Relaxed structures: Fm-3m Yb(110) on P21/c Pt5Se4(001)

3 cells of Yb(110) on 2 of Pt5Se4(001), with [1-1-2] along [100]; the film is strained by +0.8% and +0.1% in the plane and −0.2% along its normal. The learned potential PET-MAD placed the film on the substrate, for up to three pairs of terminations. DFT then relaxed up to 6 Å on each side of the interface, with the rest of the substrate held and the rest of the film rigid, and the same atoms of each slab alone.

The interface (Pt30Se24Yb21), relaxed in r2SCAN+rVV10:
75
Lattice="0 6.6025 0 -9.2729 0 0 0 0 40.96" pbc="T T F"
Pt -8.51 4.37 6.793
Pt -3.874 4.37 6.793
Se -7.114 6.333 6.795
Se -2.478 6.333 6.795
Se -5.275 2.389 6.89
Se -0.639 2.389 6.89
Pt -8.5 1.091 8.44
Pt -3.863 1.091 8.44
Pt -6.908 3.248 8.512
Pt -2.272 3.248 8.512
Pt -5.467 5.492 8.475
Pt -0.831 5.492 8.475
Se -6.805 0.222 10.025
Se -2.169 0.222 10.025
Se -8.661 4.181 10.026
Se -4.024 4.181 10.026
Pt -5.389 2.177 10.351
Pt -0.752 2.177 10.351
Pt -7.71 5.485 12.037
Pt -3.074 5.485 12.037
Se -9.097 0.87 12.348
Se -4.46 0.87 12.348
Se -6.33 3.504 12.414
Se -1.693 3.504 12.414
Pt -4.636 4.396 13.932
Pt 0 4.396 13.932
Pt -6.177 6.58 13.909
Pt -1.541 6.58 13.909
Pt -7.732 2.211 13.955
Pt -3.096 2.211 13.955
Se -7.58 5.288 15.45
Se -2.943 5.288 15.45
Se -4.813 1.319 15.516
Se -0.176 1.319 15.516
Pt -6.199 3.307 15.827
Pt -1.563 3.307 15.827
Pt -8.518 0 17.506
Pt -3.878 0.01 17.497
Se -5.254 4.618 17.85
Se -7.122 1.98 17.86
Se -2.463 1.968 17.852
Se -0.588 4.58 17.861
Pt -2.282 5.491 19.315
Pt -5.416 1.097 19.401
Pt -0.786 1.084 19.424
Pt -3.849 3.333 19.373
Pt -6.943 5.5 19.357
Pt -8.481 3.329 19.457
Se -3.872 6.438 20.917
Se -8.613 6.351 20.968
Se -6.745 2.559 21.171
Se -2.343 2.539 21.256
Pt -5.314 4.444 21.29
Pt -0.796 4.496 21.365
Yb -9.168 2.094 22.446
Yb -6.229 0.163 22.48
Yb -3.118 4.638 22.968
Yb -3.034 1.312 24.1
Yb -6.159 3.426 24.113
Yb -9.25 5.456 24.104
Yb -6.09 0.062 26.063
Yb -9.197 2.222 26.09
Yb -3.018 4.479 26.285
Yb -3 1.147 27.835
Yb -6.091 3.347 27.835
Yb -9.182 5.548 27.835
Yb -6.093 0.043 29.847
Yb -9.184 2.244 29.847
Yb -3.002 4.445 29.847
Yb -3.006 1.141 31.77
Yb -6.097 3.342 31.77
Yb -9.188 5.543 31.77
Yb -6.096 0.04 33.731
Yb -9.187 2.24 33.731
Yb -3.005 4.441 33.731

The strained slab of Fm-3m Yb(110) alone (Yb21), relaxed in r2SCAN+rVV10:
21
Lattice="0 6.6025 0 -9.2729 0 0 0 0 25.6" pbc="T T F"
Yb -6.059 0.049 7.386
Yb -9.15 2.25 7.386
Yb -2.968 4.451 7.386
Yb -2.968 1.15 9.199
Yb -6.059 3.351 9.199
Yb -9.15 5.552 9.199
Yb -6.059 0.05 11.003
Yb -9.15 2.251 11.003
Yb -2.968 4.452 11.003
Yb -2.968 1.151 12.787
Yb -6.059 3.352 12.787
Yb -9.15 5.553 12.787
Yb -6.061 0.048 14.799
Yb -9.152 2.249 14.799
Yb -2.97 4.45 14.799
Yb -2.973 1.145 16.723
Yb -6.064 3.346 16.723
Yb -9.155 5.547 16.723
Yb -6.063 0.044 18.684
Yb -9.154 2.245 18.684
Yb -2.972 4.446 18.684
